Crystal record: Sc2TiN2O2 (P-6m2)

Sc2TiN2O2 was built from Y2MoN2O2 (P-6m2; itself a randomly generated crystal) by replacing Y by Sc, then replacing Mo by Ti.

How was it computed?
Structure relaxed by PBEsol in the program VASP. Also run on that structure: the hybrid HSE06 (VASP) and LAK (VASP). Relaxed separately: the machine-learned potential MACE-MPA-0.

Computing times, on virtual CPUs of a shared Intel Xeon server
Method | k-points | One run
PBEsol (VASP) | 13×13×4 | 2.1 min on 1 CPU
LAK (VASP) | 13×13×4 | 5.3 min on 1 CPU
HSE06 (VASP) | 7×7×2 | 4.4 min on 12 CPUs
MACE-MPA-0 | n/a | under 1 s on 1 CPU
One run is the wall time to compute the 7-atom cell from scratch, at fixed geometry with those k-points, plus any analysis of its bands, orbitals and charges, which differs between methods.

A machine-learned potential finds that this structure, once disturbed, distorts and gains at least 187 meV per atom.

What does the calculation predict?
Band gap (eV): PBEsol gives 0.35, HSE06 gives 1.32, LAK gives 0.81
Formation energy (eV/atom): PBEsol gives −2.279
Volume per atom (Å³): PBEsol gives 11.63, MACE-MPA-0 gives 11.94
Harmonic-mean electron mass (m_e): PBEsol gives 0.729
Harmonic-mean hole mass (m_e): PBEsol gives 0.41

In PBEsol the gap is indirect; the valence edge is mainly N p and O p; the conduction edge is mainly Ti d.

What is known of its stability?
At 0 K, MACE-MPA-0 finds it unstable, with imaginary vibration at the zone centre (down to 159i cm⁻¹).

Where are the atoms?
The crystal is hexagonal (P-6m2). Its primitive cell in POSCAR format:
Sc2TiN2O2
1.0
3.1926 0 0
-1.5963 2.7649 0
0 0 9.2195
N O Sc Ti
2 2 2 1
Direct
0 0 0
0.6667 0.3333 0.5
0 0 0.276
0 0 0.724
0.3333 0.6667 0.844
0.3333 0.6667 0.156
0 0 0.5

Sc has 3 N at 2.34 and 3 O at 2.15 Å; Ti has 3 N at 1.84 and 2 O at 2.07 Å.